Relaxed surfaces of TaMo3S6 (Pm)

Miller indices refer to the conventional cell with roughly a = 6.2 Å, b = 3.2 Å, c = 8.8 Å, beta = 102.7°. A slab's termination, or an adsorbate's site, needn't be the most stable one. Unless it was free, the lattice is the bulk crystal's, which may come from another functional.

A (10-1) slab (6 Mo, 12 S and 2 Ta atoms), relaxed in RPBE with the first 8 atoms held:
20
Lattice="3.2964 0 0 0 9.5172 0 0 0 23.9589" pbc="T T F"
Ta 0 0.895 10.215
S 1.648 2.68 10.322
S 0 5.457 10.727
S 1.648 8.515 10.893
S 0 1.004 13.066
S 1.648 4.07 13.175
S 0 6.852 13.581
Mo 1.648 8.589 13.712
S 0 3.624 7.51
S 1.648 6.697 7.462
S 0 0.029 7.903
Mo 1.648 1.777 8.173
Mo 1.648 4.966 9.072
Mo 0 7.184 9.131
Mo 1.648 2.325 14.764
Mo 0 4.544 14.83
Ta 0 7.688 15.756
S 1.648 9.484 16.014
S 0 2.82 16.436
S 1.648 5.904 16.501

A (10-1) slab (6 Mo, 12 S and 2 Ta atoms), relaxed in RPBE with the first 11 atoms held:
20
Lattice="3.2964 0 0 0 9.5172 0 0 0 23.9589" pbc="T T F"
S 1.648 6.697 6.212
S 0 3.624 6.26
S 0 0.029 6.653
Mo 1.648 1.777 6.923
Mo 1.648 4.966 7.822
Mo 0 7.184 7.881
Ta 0 0.895 8.965
S 1.648 2.68 9.072
S 0 5.457 9.477
S 1.648 8.515 9.643
S 0 1.004 11.816
S 1.648 3.994 11.989
S 0 6.838 12.173
Mo 1.648 8.612 12.359
Mo 1.648 2.271 13.568
Mo 0 4.512 13.618
Ta 0 7.653 14.379
S 1.648 9.429 14.707
S 0 2.793 15.234
S 1.648 5.895 15.186

A (10-1) slab (6 Mo, 12 S and 2 Ta atoms), relaxed in RPBE with the first 11 atoms held:
20
Lattice="3.2964 0 0 0 9.5172 0 0 0 23.9589" pbc="T T F"
S 1.648 5.904 6.207
S 0 2.82 6.273
S 1.648 9.484 6.695
Ta 0 7.688 6.953
Mo 1.648 2.325 7.945
Mo 0 4.544 7.879
Mo 1.648 8.589 8.997
S 0 6.852 9.128
S 1.648 4.07 9.534
S 0 1.004 9.643
S 1.648 8.515 11.816
S 0 5.533 12.032
S 1.648 2.705 12.241
Ta 0 0.896 12.409
Mo 0 7.251 13.611
Mo 1.648 5 13.665
Mo 1.648 1.829 14.431
S 0 0.098 14.756
S 0 3.652 15.152
S 1.648 6.733 15.276

A (10-1) slab with H added as an adsorbate (1 H, 12 Mo, 24 S and 4 Ta atoms), relaxed in RPBE with the first 22 atoms held:
41
Lattice="6.5929 0 0 0 9.5172 0 0 0 23.9589" pbc="T T F"
S 1.648 5.904 6.207
S 4.945 5.904 6.207
S 0 2.82 6.273
S 3.296 2.82 6.273
S 1.648 9.484 6.695
S 4.945 9.484 6.695
Ta 0 7.688 6.953
Ta 3.296 7.688 6.953
Mo 1.648 2.325 7.945
Mo 4.945 2.325 7.945
Mo 0 4.544 7.879
Mo 3.296 4.544 7.879
Mo 1.648 8.589 8.997
Mo 4.945 8.589 8.997
S 0 6.852 9.128
S 3.296 6.852 9.128
S 1.648 4.07 9.534
S 4.945 4.07 9.534
S 0 1.004 9.643
S 3.296 1.004 9.643
S 1.648 8.515 11.816
S 4.945 8.515 11.816
S 0.012 5.539 12.019
S 3.285 5.539 12.019
S 1.648 2.7 12.206
S 4.945 2.7 12.245
Ta 0.014 0.908 12.422
Ta 3.283 0.908 12.422
Mo 4.945 4.997 13.641
Mo 3.305 7.276 13.588
Mo 6.584 7.276 13.588
Mo 1.648 4.979 13.67
Mo 4.945 1.858 14.449
Mo 1.648 1.832 14.505
S 3.309 0.111 14.756
S 6.581 0.111 14.756
S 3.327 3.695 15.163
S 6.562 3.695 15.163
S 1.648 6.746 15.256
S 4.945 6.73 15.257
H 1.648 1.684 16.225

A (10-1) slab with H added as an adsorbate (1 H, 12 Mo, 24 S and 4 Ta atoms), relaxed in RPBE with the first 22 atoms held:
41
Lattice="6.5929 0 0 0 9.5172 0 0 0 23.9589" pbc="T T F"
S 1.648 6.697 6.212
S 4.945 6.697 6.212
S 0 3.624 6.26
S 3.296 3.624 6.26
S 0 0.029 6.653
S 3.296 0.029 6.653
Mo 1.648 1.777 6.923
Mo 4.945 1.777 6.923
Mo 1.648 4.966 7.822
Mo 4.945 4.966 7.822
Mo 0 7.184 7.881
Mo 3.296 7.184 7.881
Ta 0 0.895 8.965
Ta 3.296 0.895 8.965
S 1.648 2.68 9.072
S 4.945 2.68 9.072
S 0 5.457 9.477
S 3.296 5.457 9.477
S 1.648 8.515 9.643
S 4.945 8.515 9.643
S 0 1.004 11.816
S 3.296 1.004 11.816
S 1.631 3.989 11.98
S 4.962 3.988 11.979
S 0 6.807 12.203
S 3.296 6.914 12.159
Mo 1.558 8.617 12.367
Mo 5.035 8.617 12.367
Mo 1.605 2.251 13.558
Mo 4.988 2.251 13.558
Mo 3.297 4.509 13.601
Mo 0 4.554 13.63
Ta 3.296 7.666 14.38
Ta 0 7.653 14.515
S 1.646 9.439 14.701
S 4.946 9.439 14.701
S 0 2.821 15.25
S 3.296 2.776 15.194
S 1.709 5.839 15.167
S 4.884 5.839 15.167
H 0 7.741 16.322

A (10-1) slab (12 Mo, 24 S and 4 Ta atoms), relaxed in RPBE with the first 22 atoms held:
40
Lattice="6.5929 0 0 0 9.5172 0 0 0 23.9589" pbc="T T F"
S 1.648 5.904 6.207
S 4.945 5.904 6.207
S 0 2.82 6.273
S 3.296 2.82 6.273
S 1.648 9.484 6.695
S 4.945 9.484 6.695
Ta 0 7.688 6.953
Ta 3.296 7.688 6.953
Mo 1.648 2.325 7.945
Mo 4.945 2.325 7.945
Mo 0 4.544 7.879
Mo 3.296 4.544 7.879
Mo 1.648 8.589 8.997
Mo 4.945 8.589 8.997
S 0 6.852 9.128
S 3.296 6.852 9.128
S 1.648 4.07 9.534
S 4.945 4.07 9.534
S 0 1.004 9.643
S 3.296 1.004 9.643
S 1.648 8.515 11.816
S 4.945 8.515 11.816
S 3.303 5.546 12.031
S 6.587 5.546 12.031
S 1.648 2.703 12.228
S 4.945 2.711 12.226
Ta 0.001 0.905 12.411
Ta 3.295 0.905 12.411
Mo 3.395 7.304 13.566
Mo 6.494 7.304 13.566
Mo 1.648 5.033 13.679
Mo 4.945 4.979 13.66
Mo 1.648 1.842 14.428
Mo 4.945 1.866 14.426
S 3.316 0.126 14.767
S 6.574 0.126 14.767
S 0.024 3.679 15.147
S 3.272 3.679 15.147
S 1.648 6.84 15.192
S 4.945 6.699 15.285

A (10-1) slab with S added as an adsorbate (12 Mo, 25 S and 4 Ta atoms), relaxed in RPBE with the first 22 atoms held:
41
Lattice="6.5929 0 0 0 9.5172 0 0 0 23.9589" pbc="T T F"
S 1.648 6.697 6.212
S 4.945 6.697 6.212
S 0 3.624 6.26
S 3.296 3.624 6.26
S 0 0.029 6.653
S 3.296 0.029 6.653
Mo 1.648 1.777 6.923
Mo 4.945 1.777 6.923
Mo 1.648 4.966 7.822
Mo 4.945 4.966 7.822
Mo 0 7.184 7.881
Mo 3.296 7.184 7.881
Ta 0 0.895 8.965
Ta 3.296 0.895 8.965
S 1.648 2.68 9.072
S 4.945 2.68 9.072
S 0 5.457 9.477
S 3.296 5.457 9.477
S 1.648 8.515 9.643
S 4.945 8.515 9.643
S 0 1.004 11.816
S 3.296 1.004 11.816
S 1.613 3.992 12.01
S 4.98 3.992 12.01
S 3.296 6.726 12.25
Mo 1.872 8.616 12.318
Mo 4.72 8.616 12.318
S 0 7.009 12.51
Mo 1.533 2.239 13.564
Mo 5.06 2.239 13.564
Mo 3.296 4.496 13.637
Mo 0 4.586 13.676
Ta 3.296 7.526 14.493
S 1.653 9.369 14.601
S 4.94 9.369 14.601
Ta 0 7.564 15.146
S 3.296 2.678 15.165
S 0 2.831 15.285
S 1.729 5.728 15.267
S 4.864 5.728 15.267
S 0 7.848 17.328

A (10-1) slab with S added as an adsorbate (12 Mo, 25 S and 4 Ta atoms), relaxed in RPBE with the first 22 atoms held:
41
Lattice="6.5929 0 0 0 9.5172 0 0 0 23.9589" pbc="T T F"
S 1.648 5.904 6.207
S 4.945 5.904 6.207
S 0 2.82 6.273
S 3.296 2.82 6.273
S 1.648 9.484 6.695
S 4.945 9.484 6.695
Ta 0 7.688 6.953
Ta 3.296 7.688 6.953
Mo 1.648 2.325 7.945
Mo 4.945 2.325 7.945
Mo 0 4.544 7.879
Mo 3.296 4.544 7.879
Mo 1.648 8.589 8.997
Mo 4.945 8.589 8.997
S 0 6.852 9.128
S 3.296 6.852 9.128
S 1.648 4.07 9.534
S 4.945 4.07 9.534
S 0 1.004 9.643
S 3.296 1.004 9.643
S 1.648 8.515 11.816
S 4.945 8.515 11.816
S 3.291 5.684 11.958
S 6.586 5.392 12.112
S 1.678 2.673 12.269
S 4.896 2.678 12.267
Ta 6.589 0.887 12.379
Ta 3.289 0.874 12.482
Mo 4.746 4.979 13.634
Mo 6.505 7.228 13.556
Mo 3.37 7.348 13.612
Mo 1.828 5.022 13.664
Mo 1.48 1.823 14.494
Mo 5.119 1.841 14.488
S 6.576 9.497 14.682
S 3.312 0.201 14.857
S 0.01 3.765 15.031
S 3.28 3.64 15.185
S 1.655 6.809 15.208
S 4.919 6.688 15.283
S 0.039 2.461 16.675

A (10-1) slab with S added as an adsorbate (12 Mo, 25 S and 4 Ta atoms), relaxed in RPBE with the first 22 atoms held:
41
Lattice="6.5929 0 0 0 9.5172 0 0 0 23.9589" pbc="T T F"
S 1.648 5.904 6.207
S 4.945 5.904 6.207
S 0 2.82 6.273
S 3.296 2.82 6.273
S 1.648 9.484 6.695
S 4.945 9.484 6.695
Ta 0 7.688 6.953
Ta 3.296 7.688 6.953
Mo 1.648 2.325 7.945
Mo 4.945 2.325 7.945
Mo 0 4.544 7.879
Mo 3.296 4.544 7.879
Mo 1.648 8.589 8.997
Mo 4.945 8.589 8.997
S 0 6.852 9.128
S 3.296 6.852 9.128
S 1.648 4.07 9.534
S 4.945 4.07 9.534
S 0 1.004 9.643
S 3.296 1.004 9.643
S 1.648 8.515 11.816
S 4.945 8.515 11.816
S 3.296 5.67 11.966
S 0 5.39 12.107
S 1.686 2.674 12.285
S 4.906 2.674 12.285
Ta 0 0.881 12.376
Ta 3.296 0.866 12.48
Mo 1.824 4.999 13.647
Mo 4.769 4.999 13.647
Mo 0 7.188 13.595
Mo 3.296 7.32 13.637
Mo 1.471 1.813 14.502
Mo 5.122 1.813 14.502
S 0 9.475 14.669
S 3.296 0.184 14.852
S 0 3.743 15.06
S 3.296 3.618 15.187
S 1.667 6.726 15.274
S 4.926 6.726 15.274
S 0 2.396 16.683

A (10-1) slab (12 Mo, 24 S and 4 Ta atoms), relaxed in RPBE with the first 22 atoms held:
40
Lattice="6.5929 0 0 0 9.5172 0 0 0 23.9589" pbc="T T F"
S 1.648 6.697 6.212
S 4.945 6.697 6.212
S 0 3.624 6.26
S 3.296 3.624 6.26
S 0 0.029 6.653
S 3.296 0.029 6.653
Mo 1.648 1.777 6.923
Mo 4.945 1.777 6.923
Mo 1.648 4.966 7.822
Mo 4.945 4.966 7.822
Mo 0 7.184 7.881
Mo 3.296 7.184 7.881
Ta 0 0.895 8.965
Ta 3.296 0.895 8.965
S 1.648 2.68 9.072
S 4.945 2.68 9.072
S 0 5.457 9.477
S 3.296 5.457 9.477
S 1.648 8.515 9.643
S 4.945 8.515 9.643
S 0 1.004 11.816
S 3.296 1.004 11.816
S 1.645 3.981 11.989
S 4.948 3.981 11.989
S 0 6.845 12.164
S 3.296 6.825 12.17
Mo 1.668 8.606 12.362
Mo 4.924 8.606 12.362
Mo 1.551 2.232 13.536
Mo 5.042 2.232 13.536
Mo 0 4.536 13.613
Mo 3.296 4.515 13.631
Ta 0 7.633 14.376
Ta 3.296 7.64 14.381
S 1.636 9.408 14.72
S 4.956 9.408 14.72
S 3.296 2.716 15.156
S 1.657 5.876 15.178
S 4.936 5.876 15.178
S 0 2.838 15.251
